Relaxed structures from a DFT study of an ordered monolayer of the thiol C10H5F17S (R-SH → RS* + ½ H2, R = 1H,1H,2H,2H-perfluorodecyl) on bare Ag(111)

They can include metastable forms, forms that only their symmetry keeps from distorting, and reference structures, such as a clean host or a free molecule. Many lattices were held, and may come from another functional. Learned potentials proposed many of the starting structures, and made any amorphous part.

A free molecule (10 C, 17 F, 5 H and 1 S atoms), relaxed in rev-vdW-DF2:
33
pbc="F F F"
S -0.632 0.113 -7.1
C 0.342 0.411 -5.591
C -0.406 0.006 -4.319
C 0.405 0.301 -3.072
F 0.77 1.632 -3.041
F 1.575 -0.44 -3.063
C -0.361 -0.017 -1.752
F -1.381 0.893 -1.631
F -0.915 -1.266 -1.873
C 0.494 0.006 -0.44
F 1.224 -1.148 -0.38
F 1.35 1.066 -0.477
C -0.37 0.116 0.867
F -0.778 1.411 1.011
F -1.469 -0.684 0.739
C 0.4 -0.31 2.167
F 1.666 0.198 2.116
F 0.47 -1.673 2.206
C -0.284 0.194 3.488
F -1.637 0.054 3.37
F 0.01 1.517 3.652
C 0.177 -0.583 4.768
F -0.432 -1.802 4.787
F 1.531 -0.761 4.726
C -0.163 0.133 6.116
F -1.468 0.49 6.147
F 0.076 -0.722 7.136
F 0.599 1.232 6.292
H -0.644 -1.236 -7.014
H 1.31 -0.103 -5.664
H 0.539 1.492 -5.594
H -0.636 -1.07 -4.329
H -1.361 0.55 -4.249

A free molecule (10 C, 17 F, 5 H and 1 S atoms), relaxed in rev-vdW-DF2:
33
pbc="F F F"
S 1.18 -0.432 6.917
C 0.157 0.261 5.567
C 0.72 -0.27 4.249
C -0.077 0.232 3.063
F -1.384 -0.22 3.125
F -0.128 1.612 3.065
C 0.513 -0.22 1.692
F 0.795 -1.56 1.767
F 1.692 0.454 1.501
C -0.414 0.008 0.447
F -1.356 -0.982 0.426
F -1.043 1.211 0.568
C 0.357 -0.01 -0.921
F 1.283 -1.014 -0.895
F 1.002 1.184 -1.073
C -0.58 -0.236 -2.162
F -0.899 -1.561 -2.231
F -1.724 0.488 -1.99
C 0.072 0.191 -3.524
F 1.376 -0.216 -3.539
F 0.035 1.553 -3.619
C -0.646 -0.416 -4.777
F -1.999 -0.354 -4.602
F -0.276 -1.721 -4.908
C -0.315 0.309 -6.122
F 1.022 0.457 -6.265
F -0.781 -0.438 -7.147
F -0.901 1.523 -6.176
H 0.53 0.186 7.927
H 0.207 1.357 5.592
H -0.887 -0.057 5.693
H 0.701 -1.37 4.232
H 1.767 0.05 4.118

A slab (16 Ag, 10 C, 17 F, 4 H and 1 S atoms), relaxed in rev-vdW-DF2 with the first 8 atoms held:
48
Lattice="2.8826 4.9927 0 -2.8826 4.9927 0 0 0 42" pbc="T T F"
Ag 0 1.664 1
Ag -1.441 4.161 1
Ag 1.441 4.161 1
Ag 0 6.657 1
Ag 0 3.329 3.354
Ag -1.441 5.825 3.354
Ag 1.441 5.825 3.354
Ag 0 8.321 3.354
Ag -1.431 2.486 5.686
Ag 1.431 2.5 5.726
Ag 0.014 4.986 5.687
Ag 2.88 4.994 5.691
Ag -1.401 4.138 7.985
Ag 0.009 6.65 8.001
Ag 0.013 1.686 8.113
Ag 1.44 4.131 8.108
S 2.549 5.188 10.111
H 0.323 6.013 10.731
H -1.117 2.968 11.271
C 1.267 5.834 11.271
C -1.116 2.109 11.965
H 1.104 5.028 12.002
H -0.087 1.96 12.329
F -0.406 7.709 12.763
F -1.691 4.8 13.208
C 0.895 7.44 13.162
C -1.467 3.681 13.975
F 0.835 6.357 14.013
F -0.116 3.533 14.128
F -0.574 8.977 15.233
C -2.105 3.889 15.393
F -1.913 6.267 15.44
C -1.598 5.157 16.171
F 1.065 7.785 16.154
F -0.244 5.065 16.291
F 2.203 5.447 17.493
C -2.21 5.323 17.612
F 0.956 2.703 17.692
F -1.925 4.202 18.339
C -1.667 6.563 18.411
F -0.318 6.43 18.559
F -0.751 1.933 19.724
C 0.594 1.748 19.839
F 0.959 4.124 19.999
F -2.053 5.619 20.581
C 1.153 2.96 20.658
F -0.414 7.802 20.914
F 0.486 3.017 21.834

A slab (16 Ag, 10 C, 17 F, 4 H and 1 S atoms), relaxed in rev-vdW-DF2 with the first 8 atoms held:
48
Lattice="-5.7651 0 0 0 -4.9927 0 0 0 42" pbc="T T F"
Ag -2.882 -3.328 1
Ag 0 -3.328 1
Ag -4.324 -0.832 1
Ag -1.441 -0.832 1
Ag -4.324 -4.161 3.354
Ag -1.441 -4.161 3.354
Ag -2.883 -1.664 3.354
Ag 0 -1.664 3.354
Ag -5.749 -4.981 5.701
Ag -2.89 -4.979 5.718
Ag -1.458 -2.506 5.729
Ag -4.306 -2.469 5.761
Ag -1.416 -0.834 8.004
Ag -0.006 -3.32 8.054
Ag -4.335 -0.854 8.13
Ag -2.819 -3.313 8.153
S -3.825 -4.438 10.168
H -2.082 -1.151 10.453
C -2.688 -0.532 11.136
H -1.046 -4.126 11.501
H -3.346 -1.205 11.706
C -1.793 -4.708 12.067
F -0.239 -1.515 12.332
H -2.396 -4.005 12.664
C -1.064 -0.641 13.027
F -4.902 -4.309 13.388
F -1.979 -1.419 13.709
C -0.185 -4.873 14.074
F -0.949 -3.87 14.601
F -4.62 -1.738 14.727
C -5.379 -0.733 15.26
F -3.428 -4.398 15.622
F -0.661 -1.273 15.945
C -4.5 -4.918 16.287
F -5.258 -3.899 16.785
F -3.195 -1.786 17.007
C -3.968 -0.775 17.5
F -2.031 -4.428 17.897
F -5.037 -1.306 18.161
C -3.113 -4.954 18.54
F -3.879 -3.938 19.036
F -1.808 -1.816 19.298
C -2.596 -0.801 19.758
F -0.661 -4.432 20.237
F -3.66 -1.326 20.432
C -1.748 -0.002 20.805
F -2.488 -4.031 21.393
F -1.335 -0.871 21.757

A slab (16 Ag, 10 C, 17 F, 4 H and 1 S atoms), relaxed in rev-vdW-DF2 with the first 8 atoms held:
48
Lattice="2.8826 4.9927 0 -2.8826 4.9927 0 0 0 42" pbc="T T F"
Ag 0 1.664 1
Ag -1.441 4.161 1
Ag 1.441 4.161 1
Ag 0 6.657 1
Ag 0 3.329 3.354
Ag -1.441 5.825 3.354
Ag 1.441 5.825 3.354
Ag 0 8.321 3.354
Ag -1.434 2.511 5.688
Ag 1.438 2.505 5.676
Ag -0.001 4.981 5.687
Ag 0.002 9.967 5.74
Ag 0 1.668 8.005
Ag 0.007 6.689 7.957
Ag -1.469 4.201 8.147
Ag 1.456 4.171 8.1
S 0.033 3.962 10.178
H -0.072 6.399 10.465
C 0.368 5.564 11.038
H 1.46 5.702 11.062
H -1.302 5.45 12.439
C -0.202 5.539 12.455
F -0.404 7.915 12.566
H 0.2 4.68 13.016
C 0.16 6.817 13.195
F 1.53 7.016 13.184
F -1.674 6.728 14.693
C -0.305 6.807 14.683
F -0.251 9.182 14.923
F 0.203 5.67 15.253
C 0.123 8.032 15.561
F -1.4 3.032 15.686
F 1.041 3.316 16.891
C -0.509 8.029 17
F 0.154 0.301 17.403
F -0.344 6.785 17.536
C 0.112 9.061 17.998
F -1.495 3.679 18.289
F 1.264 5.213 19.2
C 2.165 4.199 19.345
F 1.475 3.046 19.583
F -1.893 5.544 20.326
C 0.171 9.478 20.598
F -1.95 3.385 20.862
F 1.583 5.97 21.794
C 2.268 4.815 21.909
F 1.402 3.822 22.214
F -2.608 4.941 22.92

A slab (20 Ag, 10 C, 17 F, 4 H and 1 S atoms), relaxed in rev-vdW-DF2 with the first 10 atoms held:
52
Lattice="-7.2064 2.4964 0 0 -4.9927 0 0 0 42" pbc="T T F"
Ag -2.882 -3.328 1
Ag 0 -3.328 1
Ag -4.324 -0.832 1
Ag -1.441 -0.832 1
Ag -5.765 1.664 1
Ag -1.441 -4.161 3.354
Ag -5.765 -1.664 3.354
Ag -2.883 -1.664 3.354
Ag 0 -1.664 3.354
Ag -4.324 0.832 3.354
Ag -4.32 -2.536 5.695
Ag -1.457 -2.521 5.725
Ag -5.772 -0.028 5.683
Ag -2.872 -0.013 5.747
Ag -0.027 -0.041 5.725
Ag -7.174 -0.895 8.039
Ag -4.362 -0.87 8.015
Ag -2.932 -3.385 8.141
Ag -1.414 -0.848 8.147
Ag -5.767 1.611 8.058
S -1.955 -2.264 10.171
H -3.711 -0.579 10.443
H -4.684 -2.89 11.094
C -3.2 -1.288 11.116
F -6.083 -0.771 11.477
C -4.208 -2.201 11.814
H -2.628 -0.698 11.849
C -5.307 -1.369 12.455
H -3.713 -2.808 12.588
F -6.811 1.801 12.646
F -1.031 -3.424 13.141
F -4.751 -0.345 13.204
C -6.243 -2.192 13.395
C -0.193 -3.907 14.108
F -5.444 -2.752 14.355
F -1.732 -0.712 14.401
F -6.86 -0.365 14.799
F -2.806 -3.135 15.089
C -1.051 0.235 15.118
C -2.087 -3.917 15.948
F -3.961 -0.394 15.926
F -0.221 -0.381 16.005
F -1.389 -3.12 16.804
C -3.106 0.225 16.789
F -4.54 -2.891 17.15
F -2.419 -0.718 17.498
F -5.998 -0.206 17.665
C -3.951 1.061 17.81
C -5.091 0.275 18.539
F -3.127 -3.443 18.781
F -4.584 -0.748 19.262
F -5.717 1.131 19.38

A slab (20 Ag, 10 C, 17 F, 4 H and 1 S atoms), relaxed in rev-vdW-DF2 with the first 10 atoms held:
52
Lattice="-7.2064 2.4964 0 0 -4.9927 0 0 0 42" pbc="T T F"
Ag -2.882 -3.328 1
Ag 0 -3.328 1
Ag -4.324 -0.832 1
Ag -1.441 -0.832 1
Ag -5.765 1.664 1
Ag -1.441 -4.161 3.354
Ag -5.765 -1.664 3.354
Ag -2.883 -1.664 3.354
Ag 0 -1.664 3.354
Ag -4.324 0.832 3.354
Ag -4.338 -2.514 5.709
Ag -1.449 -2.519 5.7
Ag -5.751 -0.037 5.735
Ag -2.894 -0.044 5.709
Ag -0.028 -0.039 5.721
Ag -2.895 -3.387 7.987
Ag -0.009 -3.351 8.048
Ag -1.4 -0.849 8.122
Ag -5.775 1.644 8.067
Ag -4.391 -0.843 8.175
S -2.846 -1.282 10.128
H -0.83 -4.011 10.672
H -3.349 0.992 10.865
C -2.762 0.159 11.281
F -7.133 1.257 11.424
C -1.358 -4.321 11.592
H -1.458 -3.423 12.22
F -5.658 -1.613 12.17
H -3.259 -0.179 12.2
C -0.478 -0.332 12.314
C -6.508 -2.161 13.101
F -1.213 -1.068 13.229
F -5.362 0.787 13.292
F -3.297 -2.978 13.817
F -7.034 -1.174 13.889
C -5.683 1.885 14.025
F -4.342 -1.161 14.509
C -4.324 -2.517 14.595
F -6.479 1.521 15.075
F -2.096 -1.458 15.949
F -1.756 -3.65 15.985
C -4.016 -2.893 16.088
F -4.278 0.779 16.295
C -2.518 -2.635 16.492
F -4.83 -2.142 16.89
F -7.184 0.517 17.74
C -2.289 -2.565 18.038
F -0.419 -4.054 18.324
C -0.798 -2.766 18.472
F -2.692 -1.341 18.483
F -3.033 -3.527 18.659
F -0.676 -2.43 19.776

A slab (20 Ag, 10 C, 17 F, 4 H and 1 S atoms), relaxed in rev-vdW-DF2 with the first 10 atoms held:
52
Lattice="-7.2064 2.4964 0 0 -4.9927 0 0 0 42" pbc="T T F"
Ag -2.882 -3.328 1
Ag 0 -3.328 1
Ag -4.324 -0.832 1
Ag -1.441 -0.832 1
Ag -5.765 1.664 1
Ag -1.441 -4.161 3.354
Ag -5.765 -1.664 3.354
Ag -2.883 -1.664 3.354
Ag 0 -1.664 3.354
Ag -4.324 0.832 3.354
Ag -4.333 -2.516 5.73
Ag -1.472 -2.54 5.698
Ag -5.759 -0.039 5.734
Ag -2.921 -0.009 5.744
Ag -0.008 -0.03 5.676
Ag -1.429 -0.853 7.975
Ag -5.827 1.607 8.046
Ag -0.034 -3.373 8.056
Ag -2.885 -3.385 8.16
Ag -4.384 -0.859 8.166
S -3.789 -2.213 10.229
H -1.671 -0.985 10.212
C -2.42 -1.24 10.986
H -2.849 -0.29 11.342
F -6.678 0.389 11.363
H -1.686 -3.085 11.901
C -1.737 -2.008 12.122
F -0.205 -0.163 12.13
C -0.302 -1.53 12.311
H -2.296 -1.885 13.062
F -4.711 -0.066 13.278
F -5.074 -2.887 13.53
C -6.95 0.629 13.724
F -0.014 -3.186 13.967
C -5.425 0.867 13.98
F -0.443 -1.107 14.631
F -2.804 -3.59 15.03
F -3.224 -0.753 15.376
C -5.048 0.771 15.511
C -3.525 0.516 15.781
F -5.414 -3.051 16.108
F -5.749 -0.249 16.082
F -0.813 -3.94 16.79
F -1.403 -1.023 17.311
C -3.11 0.658 17.291
C -1.616 0.294 17.589
F -3.313 -3.045 17.686
F -3.911 -0.162 18.033
C -1.154 -4.468 19.067
F -7.083 -2.401 19.18
F -1.198 -3.16 19.399
F -1.926 -0.173 19.929

A slab (24 Ag, 10 C, 17 F, 4 H and 1 S atoms), relaxed in rev-vdW-DF2 with the first 12 atoms held:
56
Lattice="-8.6477 0 0 0 -4.9927 0 0 0 42" pbc="T T F"
Ag -5.765 -3.328 1
Ag -2.882 -3.328 1
Ag 0 -3.328 1
Ag -7.206 -0.832 1
Ag -4.324 -0.832 1
Ag -1.441 -0.832 1
Ag -7.206 -4.161 3.354
Ag -4.324 -4.161 3.354
Ag -1.441 -4.161 3.354
Ag -5.765 -1.664 3.354
Ag -2.883 -1.664 3.354
Ag 0 -1.664 3.354
Ag -2.88 -4.987 5.702
Ag -7.221 -2.497 5.718
Ag -4.323 -2.489 5.693
Ag -1.438 -2.496 5.722
Ag -5.791 -0.021 5.727
Ag -8.645 -4.983 5.768
Ag -5.726 -3.341 8.004
Ag -0.026 -3.358 8.126
Ag -2.897 -3.329 8.08
Ag -7.139 -0.821 8.137
Ag -4.305 -0.839 8.07
Ag -1.494 -0.816 8.064
S -8.133 -1.94 10.151
H -6.574 -3.788 10.502
H -5.212 -1.607 10.665
C -6.896 -2.922 11.104
F -4.177 -3.906 11.378
C -5.7 -2.077 11.54
F -2.803 -1.588 11.72
H -7.439 -3.309 11.98
C -4.671 -2.942 12.246
H -6.015 -1.271 12.222
C -3.452 -2.134 12.798
F -1.868 -3.905 12.858
F -0.547 -1.496 13.231
F -5.265 -3.619 13.293
F -3.952 -1.119 13.569
C -2.41 -2.935 13.655
C -1.235 -2.076 14.259
F -8.316 -3.875 14.353
F -3.066 -3.521 14.699
F -6.959 -1.512 14.701
F -1.774 -1.102 15.048
C -0.213 -2.893 15.135
C -7.679 -2.044 15.735
F -6.153 -3.877 15.934
F -0.889 -3.464 16.171
F -4.743 -1.483 16.26
F -8.2 -1.031 16.486
C -6.693 -2.851 16.651
C -5.498 -2.025 17.238
F -7.381 -3.357 17.716
F -4.724 -2.869 17.961
F -5.939 -1.043 18.054

A slab (24 Ag, 10 C, 17 F, 4 H and 1 S atoms), relaxed in rev-vdW-DF2 with the first 12 atoms held:
56
Lattice="-1.4413 7.4891 0 -5.7651 0 0 0 0 42" pbc="T T F"
Ag -5.765 1.664 1
Ag -2.882 1.664 1
Ag -4.324 4.161 1
Ag -1.441 4.161 1
Ag -5.765 6.657 1
Ag -2.882 6.657 1
Ag -4.324 0.832 3.354
Ag -1.441 0.832 3.354
Ag -5.765 3.329 3.354
Ag -2.883 3.329 3.354
Ag -4.324 5.825 3.354
Ag -1.441 5.825 3.354
Ag -5.718 0.015 5.726
Ag -2.871 0.028 5.715
Ag -1.418 2.517 5.689
Ag -4.302 2.551 5.741
Ag -5.734 5.031 5.72
Ag -2.877 5.028 5.717
Ag -1.437 4.164 7.995
Ag -2.834 6.712 8.038
Ag -5.752 1.69 8.066
Ag -2.853 1.69 8.072
Ag -4.306 4.14 8.148
Ag -5.759 6.719 8.148
S -4.808 5.542 10.176
H -1.368 4.843 10.518
H -5.57 2.77 10.773
C -6.216 4.823 11.13
F -2.309 2.51 11.205
C -5.905 3.405 11.614
F -0.667 0.493 12.011
H -6.373 5.498 11.986
C -1.378 2.756 12.205
H -5.098 3.416 12.363
F -3.411 0.808 12.942
C -1.097 1.41 12.941
F -1.995 3.598 13.112
F -3.912 5.953 13.234
C -2.298 0.799 13.732
F -5.854 1.632 13.842
C -3.513 6.805 14.225
F -2.188 6.594 14.463
F -2.523 1.591 14.822
F -5.421 4.455 14.915
F -5.551 7.031 15.445
F -3.295 4.316 15.55
C -4.311 6.472 15.537
C -4.485 4.936 15.791
F -3.649 7.018 16.599
F -0.935 2.991 16.815
F -4.636 2.228 16.854
C -4.942 4.577 17.245
C -5.493 3.121 17.403
F -5.93 5.437 17.635
F -3.877 4.711 18.084
F -5.625 2.846 18.719

A slab (24 Ag, 10 C, 17 F, 4 H and 1 S atoms), relaxed in rev-vdW-DF2 with the first 12 atoms held:
56
Lattice="-1.4413 7.4891 0 -5.7651 0 0 0 0 42" pbc="T T F"
Ag -5.765 1.664 1
Ag -2.882 1.664 1
Ag -4.324 4.161 1
Ag -1.441 4.161 1
Ag -5.765 6.657 1
Ag -2.882 6.657 1
Ag -4.324 0.832 3.354
Ag -1.441 0.832 3.354
Ag -5.765 3.329 3.354
Ag -2.883 3.329 3.354
Ag -4.324 5.825 3.354
Ag -1.441 5.825 3.354
Ag -5.755 0.029 5.714
Ag -2.835 0.017 5.73
Ag -4.3 2.516 5.685
Ag -1.421 2.555 5.742
Ag -5.761 5.03 5.711
Ag -2.851 5.034 5.724
Ag -4.324 4.164 7.982
Ag -5.719 6.71 8.033
Ag -5.738 1.694 8.063
Ag -2.87 1.695 8.069
Ag -1.421 4.148 8.16
Ag -2.878 6.724 8.157
S -1.951 5.543 10.196
H -4.175 4.518 10.37
F -4.586 1.972 11.09
C -3.364 4.752 11.081
H -2.252 2.879 11.175
C -2.905 3.493 11.819
H -3.754 5.503 11.785
C -4.082 2.616 12.211
F -5.565 0.128 12.736
F -2.717 0.75 12.735
F -5.126 3.356 12.736
H -2.325 3.762 12.716
C -3.705 1.542 13.272
F -5.288 5.94 13.745
C -4.851 0.611 13.792
F -3.191 2.209 14.352
F -5.686 1.346 14.587
C -5.758 6.879 14.622
F -2.236 6.079 14.832
F -1.003 3.865 15.062
F -4.736 7.293 15.425
C -6.835 6.199 15.533
C -6.403 4.763 16.021
F -5.046 4.718 16.165
F -7.055 6.998 16.617
F -1.899 2.064 16.895
C -1.277 4.337 17.382
F -2.609 4.64 17.362
F -5.618 2.42 17.622
C -1.143 2.816 17.72
F -6.438 5.033 18.386
F -1.564 2.618 18.989
